Relaxed point defects in Ge3Si13 (P1)

Each is one defect in a periodic cell, named by the atoms that it adds and removes. Nearby atoms may have rearranged, and its site needn't be the most stable one. Unless it was free, the lattice is the bulk crystal's, which may come from another functional.

One interstitial Kr atom (Ge12KrSi52), relaxed in r2SCAN with the lattice free:
65
Lattice="-3.3861 1.1128 9.707 -5.6389 10.2755 -0.0021 -14.6753 -8.0557 19.4159" pbc="T T T"
Ge -5.635 10.261 0.01
Si -2.271 0.984 3.037
Ge -5.9 7.324 3.558
Si -8.139 7.566 4.274
Si -5.659 3.527 4.715
Si -4.529 5.576 4.888
Si -5.646 -0.116 5.902
Si -4.514 1.954 6.069
Si -7.964 8.314 6.495
Si -4.541 -1.698 7.269
Si -7.885 4.538 7.685
Si -6.817 6.624 7.665
Si -4.527 2.697 8.322
Ge -10.146 4.795 8.496
Si -7.883 0.918 8.892
Si -6.753 2.981 9.072
Si -10.191 9.265 9.519
Ge -10.137 1.126 9.694
Ge -7.93 -2.877 10.158
Ge -6.798 -0.698 10.296
Si -10.197 5.534 10.787
Si -9.158 7.632 10.843
Si -6.764 3.663 11.352
Si -12.427 5.793 11.542
Si -10.132 1.909 11.988
Si -8.996 3.977 12.131
Si -6.826 0.043 12.587
Si -12.34 2.241 12.75
Ge -10.114 -1.851 13.181
Si -9.038 0.308 13.339
Si -12.455 6.507 13.809
Si -12.333 -1.594 14.028
Si -15.776 4.652 14.413
Si -14.678 6.743 14.539
Si -12.409 2.85 15.029
Si -11.292 4.919 15.157
Si -15.817 1.025 15.642
Si -14.653 3.084 15.778
Si -12.385 -0.845 16.249
Si -11.27 1.251 16.366
Ge -14.684 7.563 16.801
Si -14.647 -0.595 16.934
Si -12.37 -4.597 17.438
Si -11.313 -2.485 17.571
Si -14.696 3.821 18.024
Ge -14.639 -4.38 18.212
Si -18.054 2.041 18.577
Si -16.915 4.106 18.805
Si -14.613 0.103 19.191
Ge -18.09 -1.859 19.617
Ge -16.86 0.461 19.904
Si -14.637 -3.63 20.493
Si -13.59 -1.505 20.598
Si -16.932 4.835 21.077
Si -16.866 -3.485 21.208
Si -20.339 3.015 21.712
Si -19.166 5.066 21.851
Kr -18.037 -0.983 22.144
Si -16.819 1.313 22.338
Si -19.222 1.482 23.096
Si -16.817 -2.777 23.615
Si -16.948 -6.365 24.721
Si -15.73 -4.348 24.946
Si -21.464 2.327 26.065
Ge -19.173 -1.615 26.512
